Relaxed structures from a DFT study of C2H6 adsorbed on amorphous Si3N4 with 4.3 NH2 and 4.3 NH per nm²

They can include metastable forms and reference structures, such as a clean host or a free molecule. Learned potentials proposed many of the starting structures, and made any amorphous part.

A slab (C2H34N46Si31), relaxed in r2SCAN+rVV10 with the first 39 atoms held:
113
Lattice="10.7284 0 0 0.5929 10.8538 0 0 0 30" pbc="T T F"
H 2.188 4.547 5
H 5.754 2.33 5.18
H 10.494 4.261 5.169
H 3.997 7.335 5.398
H 6.981 8.052 5.417
H 3.483 2.948 5.589
H 6.258 10.457 5.727
H 5.228 4.859 5.786
Si 1.007 4.577 5.898
H 1.956 8.568 6.009
H 10.335 1.802 6.179
N 3.734 6.919 6.282
Si 5.192 1.868 6.478
N 3.711 2.662 6.536
N 8.811 6.255 6.483
H 2.967 10.382 6.474
N 5.474 0.144 6.553
H 8.732 0.884 6.606
H 11.187 8.916 6.608
N 0.959 6.191 6.706
Si 7.428 7.49 6.714
N 8.138 0.096 6.828
Si 4.791 5.75 6.882
Si 2.231 7.385 6.867
N 10.335 8.554 7.019
N 1.193 3.546 7.276
Si 10.277 6.88 7.401
N 3.258 10.443 7.433
Si 10.619 2.415 7.501
N 6.178 6.616 7.522
Si 6.697 0.455 7.707
N 6.376 2.136 7.84
Si 2.889 3.427 7.774
Si 9.291 9.658 7.783
Si 8.696 4.95 7.914
N 7.897 8.588 7.904
N 9.094 3.269 7.985
N 3.942 4.813 8.137
N 2.371 7.853 8.543
Si 2.263 0.795 8.616
N 0.542 1.138 8.56
Si 3.486 9.26 8.629
Si 7.496 3.029 8.838
N 9.8 5.964 8.786
N 7.274 4.741 8.892
N 3.076 2.263 9
N 4.98 8.624 8.999
Si 6.638 8.918 9.04
Si 6.425 6.2 9.217
N 7.103 10.531 9.342
N 9.648 10.525 9.311
Si 3.918 5.096 9.822
N 3.43 10.559 9.807
Si 10.528 0.269 9.896
Si 1.966 7.067 10.103
N 7.034 7.591 10.103
N 5.013 6.281 10.249
N 2.294 5.344 10.274
Si 10.036 5.742 10.445
N 7.786 2.457 10.457
Si 8.428 10.341 10.505
Si 3.653 2.448 10.624
N 4.636 3.79 10.596
Si 4.704 7.943 10.617
N 0.97 9.682 10.607
N 10.524 4.107 10.807
N 11.111 7.051 10.761
N 3.036 7.993 11.142
N 4.74 1.268 11.241
N 10.481 1.356 11.268
Si 9.431 2.774 11.269
Si 4.379 10.705 11.264
Si 1.454 4.258 11.391
Si 10.642 8.577 11.416
N 8.968 8.867 11.358
Si 6.449 1.771 11.543
H 5.088 4.029 11.47
N 8.726 6.023 11.51
Si 7.93 7.515 11.541
N 2.225 2.699 11.59
N 5.26 9.276 11.591
Si 2.147 9.367 11.839
N 7.385 0.387 11.894
Si 1.268 1.397 12.228
H 8.591 5.325 12.234
N 2.944 10.833 12.316
H 5.795 9.124 12.44
H 7.86 10.673 12.721
N 6.202 2.828 12.862
N 9.004 3.218 12.897
N 0.858 8.816 12.873
N 1.527 4.964 12.962
N 7.085 7.686 13.047
H 4.782 5.641 13.144
H 1.079 5.861 13.083
H 6.871 3.518 13.161
H 6.479 6.929 13.336
H 8.529 2.487 13.415
H 5.325 2.845 13.354
H 9.85 3.44 13.414
H 0.962 8.152 13.625
H 1.307 4.342 13.73
N 0.777 1.813 13.837
H 7.69 7.927 13.822
H 3.001 7.049 14.142
H 10.703 1.282 14.154
C 4.61 5.628 14.224
H 3.97 4.766 14.417
H 1.521 1.669 14.51
H 4.559 7.791 14.48
H 5.566 5.461 14.732
C 3.939 6.915 14.681
H 3.723 6.897 15.751

A slab (C2H34N46Si31), relaxed in r2SCAN+rVV10 with the first 39 atoms held:
113
Lattice="10.7284 0 0 0.5929 10.8538 0 0 0 30" pbc="T T F"
H 2.188 4.547 5
H 5.754 2.33 5.18
H 10.494 4.261 5.169
H 3.997 7.335 5.398
H 6.981 8.052 5.417
H 3.483 2.948 5.589
H 6.258 10.457 5.727
H 5.228 4.859 5.786
Si 1.007 4.577 5.898
H 1.956 8.568 6.009
H 10.335 1.802 6.179
N 3.734 6.919 6.282
Si 5.192 1.868 6.478
N 3.711 2.662 6.536
N 8.811 6.255 6.483
H 2.967 10.382 6.474
N 5.474 0.144 6.553
H 8.732 0.884 6.606
H 11.187 8.916 6.608
N 0.959 6.191 6.706
Si 7.428 7.49 6.714
N 8.138 0.096 6.828
Si 4.791 5.75 6.882
Si 2.231 7.385 6.867
N 10.335 8.554 7.019
N 1.193 3.546 7.276
Si 10.277 6.88 7.401
N 3.258 10.443 7.433
Si 10.619 2.415 7.501
N 6.178 6.616 7.522
Si 6.697 0.455 7.707
N 6.376 2.136 7.84
Si 2.889 3.427 7.774
Si 9.291 9.658 7.783
Si 8.696 4.95 7.914
N 7.897 8.588 7.904
N 9.094 3.269 7.985
N 3.942 4.813 8.137
N 2.371 7.853 8.543
Si 2.263 0.795 8.616
N 0.541 1.138 8.56
Si 3.486 9.26 8.629
Si 7.496 3.029 8.838
N 9.8 5.964 8.786
N 7.274 4.741 8.893
N 3.075 2.263 9
N 4.98 8.624 8.999
Si 6.638 8.918 9.04
Si 6.425 6.2 9.216
N 7.103 10.531 9.342
N 9.648 10.524 9.311
Si 3.918 5.096 9.822
N 3.429 10.559 9.807
Si 10.528 0.268 9.896
Si 1.966 7.067 10.103
N 7.034 7.591 10.103
N 5.013 6.281 10.249
N 2.294 5.344 10.274
Si 10.037 5.742 10.445
N 7.786 2.457 10.457
Si 8.428 10.341 10.505
Si 3.653 2.448 10.624
N 4.636 3.79 10.595
Si 4.704 7.944 10.617
N 0.97 9.682 10.607
N 10.525 4.107 10.807
N 11.111 7.051 10.761
N 3.036 7.993 11.142
N 4.74 1.268 11.241
N 10.481 1.356 11.268
Si 9.432 2.774 11.268
Si 4.379 10.705 11.264
Si 1.455 4.258 11.391
Si 10.642 8.577 11.416
N 8.967 8.866 11.36
Si 6.449 1.771 11.543
H 5.09 4.028 11.469
N 8.727 6.024 11.511
Si 7.929 7.515 11.541
N 2.225 2.699 11.59
N 5.26 9.276 11.591
Si 2.147 9.367 11.839
N 7.385 0.386 11.895
Si 1.268 1.397 12.228
H 8.589 5.324 12.233
N 2.944 10.833 12.316
H 5.796 9.125 12.439
H 7.859 10.673 12.721
N 6.203 2.83 12.86
N 9.005 3.217 12.897
N 0.858 8.816 12.873
N 1.527 4.966 12.961
N 7.078 7.681 13.044
H 4.717 5.637 13.135
H 1.08 5.864 13.08
H 6.874 3.517 13.16
H 6.462 6.927 13.32
H 8.532 2.484 13.415
H 5.328 2.844 13.357
H 9.85 3.441 13.414
H 0.964 8.15 13.624
H 1.308 4.346 13.73
N 0.777 1.813 13.837
H 7.68 7.906 13.826
H 10.704 1.281 14.155
C 4.604 5.616 14.223
H 2.964 7.004 14.255
H 3.99 4.742 14.448
H 1.522 1.67 14.51
H 4.529 7.778 14.476
H 5.589 5.46 14.677
C 3.942 6.89 14.724
H 3.804 6.872 15.807

A slab (C2H34N46Si31), relaxed in r2SCAN+rVV10 with the first 39 atoms held:
113
Lattice="10.7284 0 0 0.5929 10.8538 0 0 0 30" pbc="T T F"
H 2.188 4.547 5
H 5.754 2.33 5.18
H 10.494 4.261 5.169
H 3.997 7.335 5.398
H 6.981 8.052 5.417
H 3.483 2.948 5.589
H 6.258 10.457 5.727
H 5.228 4.859 5.786
Si 1.007 4.577 5.898
H 1.956 8.568 6.009
H 10.335 1.802 6.179
N 3.734 6.919 6.282
Si 5.192 1.868 6.478
N 3.711 2.662 6.536
N 8.811 6.255 6.483
H 2.967 10.382 6.474
N 5.474 0.144 6.553
H 8.732 0.884 6.606
H 11.187 8.916 6.608
N 0.959 6.191 6.706
Si 7.428 7.49 6.714
N 8.138 0.096 6.828
Si 4.791 5.75 6.882
Si 2.231 7.385 6.867
N 10.335 8.554 7.019
N 1.193 3.546 7.276
Si 10.277 6.88 7.401
N 3.258 10.443 7.433
Si 10.619 2.415 7.501
N 6.178 6.616 7.522
Si 6.697 0.455 7.707
N 6.376 2.136 7.84
Si 2.889 3.427 7.774
Si 9.291 9.658 7.783
Si 8.696 4.95 7.914
N 7.897 8.588 7.904
N 9.094 3.269 7.985
N 3.942 4.813 8.137
N 2.371 7.853 8.543
Si 2.262 0.795 8.616
N 0.54 1.138 8.561
Si 3.485 9.261 8.629
Si 7.496 3.029 8.838
N 9.8 5.962 8.787
N 7.274 4.741 8.893
N 3.077 2.262 8.998
N 4.979 8.626 8.996
Si 6.638 8.919 9.038
Si 6.423 6.2 9.216
N 7.103 10.531 9.343
N 9.646 10.522 9.313
Si 3.917 5.097 9.823
N 3.427 10.559 9.807
Si 10.525 0.268 9.897
Si 1.964 7.068 10.1
N 7.03 7.593 10.102
N 5.011 6.283 10.249
N 2.292 5.346 10.269
Si 10.038 5.743 10.448
N 7.786 2.457 10.457
Si 8.427 10.337 10.507
Si 3.653 2.448 10.623
N 4.633 3.793 10.6
Si 4.704 7.945 10.612
N 0.966 9.682 10.61
N 10.526 4.109 10.818
N 11.111 7.053 10.758
N 3.035 7.995 11.137
N 4.74 1.268 11.239
N 10.479 1.355 11.269
Si 9.432 2.773 11.271
Si 4.376 10.706 11.264
Si 1.46 4.26 11.39
Si 10.64 8.575 11.42
N 8.965 8.861 11.364
Si 6.449 1.769 11.542
H 5.08 4.032 11.478
N 8.731 6.028 11.517
Si 7.922 7.512 11.542
N 2.223 2.697 11.584
N 5.256 9.277 11.59
Si 2.146 9.368 11.837
N 7.384 0.383 11.895
Si 1.267 1.398 12.226
H 8.576 5.319 12.226
N 2.942 10.833 12.316
H 5.797 9.134 12.436
H 7.857 10.669 12.721
N 6.202 2.833 12.854
N 9.003 3.21 12.901
N 0.862 8.81 12.874
N 1.573 4.975 12.953
N 7.045 7.668 13.033
H 1.23 5.918 13.062
H 6.892 3.492 13.175
H 6.334 6.978 13.238
H 8.544 2.466 13.416
H 5.344 2.822 13.379
H 9.848 3.439 13.416
H 3.848 7.096 13.609
H 0.974 8.143 13.623
H 1.31 4.392 13.736
N 0.781 1.827 13.834
H 7.638 7.766 13.848
H 10.723 1.282 14.168
H 3.92 4.687 14.182
H 5.565 5.314 14.28
H 1.535 1.712 14.501
C 3.999 6.789 14.646
C 4.568 5.378 14.725
H 3.024 6.838 15.138
H 4.649 7.521 15.13
H 4.657 5.036 15.758

A slab (C2H34N46Si31), relaxed in r2SCAN+rVV10 with the first 39 atoms held:
113
Lattice="10.7284 0 0 0.5929 10.8538 0 0 0 30" pbc="T T F"
H 2.188 4.547 5
H 5.754 2.33 5.18
H 10.494 4.261 5.169
H 3.997 7.335 5.398
H 6.981 8.052 5.417
H 3.483 2.948 5.589
H 6.258 10.457 5.727
H 5.228 4.859 5.786
Si 1.007 4.577 5.898
H 1.956 8.568 6.009
H 10.335 1.802 6.179
N 3.734 6.919 6.282
Si 5.192 1.868 6.478
N 3.711 2.662 6.536
N 8.811 6.255 6.483
H 2.967 10.382 6.474
N 5.474 0.144 6.553
H 8.732 0.884 6.606
H 11.187 8.916 6.608
N 0.959 6.191 6.706
Si 7.428 7.49 6.714
N 8.138 0.096 6.828
Si 4.791 5.75 6.882
Si 2.231 7.385 6.867
N 10.335 8.554 7.019
N 1.193 3.546 7.276
Si 10.277 6.88 7.401
N 3.258 10.443 7.433
Si 10.619 2.415 7.501
N 6.178 6.616 7.522
Si 6.697 0.455 7.707
N 6.376 2.136 7.84
Si 2.889 3.427 7.774
Si 9.291 9.658 7.783
Si 8.696 4.95 7.914
N 7.897 8.588 7.904
N 9.094 3.269 7.985
N 3.942 4.813 8.137
N 2.371 7.853 8.543
Si 2.261 0.795 8.616
N 0.539 1.137 8.562
Si 3.485 9.261 8.628
Si 7.496 3.029 8.838
N 9.802 5.96 8.788
N 7.274 4.741 8.892
N 3.077 2.261 8.996
N 4.979 8.625 8.996
Si 6.638 8.918 9.038
Si 6.423 6.199 9.216
N 7.101 10.531 9.344
N 9.644 10.52 9.315
Si 3.916 5.098 9.822
N 3.426 10.558 9.807
Si 10.523 0.268 9.898
Si 1.962 7.069 10.099
N 7.034 7.591 10.1
N 5.012 6.283 10.248
N 2.29 5.347 10.265
N 7.787 2.46 10.459
Si 10.04 5.742 10.45
Si 8.423 10.338 10.511
Si 3.652 2.448 10.621
N 4.63 3.793 10.597
Si 4.702 7.945 10.611
N 0.963 9.683 10.612
N 10.53 4.112 10.83
N 11.109 7.056 10.759
N 3.034 7.995 11.137
N 4.74 1.269 11.239
N 10.477 1.355 11.27
Si 9.434 2.775 11.275
Si 4.377 10.706 11.262
Si 1.468 4.262 11.395
Si 10.637 8.576 11.425
N 8.959 8.863 11.375
Si 6.447 1.775 11.542
H 5.077 4.028 11.477
N 8.729 6.025 11.515
Si 7.919 7.508 11.542
N 2.221 2.693 11.579
N 5.259 9.277 11.587
Si 2.145 9.368 11.836
N 7.382 0.389 11.898
Si 1.267 1.398 12.224
H 8.58 5.321 12.229
N 2.942 10.833 12.313
H 5.782 9.125 12.443
H 7.849 10.672 12.721
N 6.192 2.853 12.844
N 9.003 3.203 12.907
N 0.863 8.812 12.877
N 1.617 4.976 12.952
N 7.032 7.642 13.033
H 1.315 5.931 13.072
H 6.901 3.48 13.189
H 6.345 6.924 13.234
H 8.558 2.448 13.418
H 5.353 2.803 13.396
H 9.849 3.437 13.42
H 0.975 8.142 13.625
H 3.779 7.146 13.652
N 0.783 1.823 13.833
H 1.381 4.404 13.751
H 7.619 7.759 13.849
H 10.729 1.274 14.17
H 1.539 1.712 14.499
C 3.837 7.249 14.738
H 5.123 8.996 14.778
H 3.41 9.381 14.767
H 4.592 6.548 15.103
H 2.878 6.913 15.139
C 4.149 8.679 15.157
H 4.168 8.78 16.245
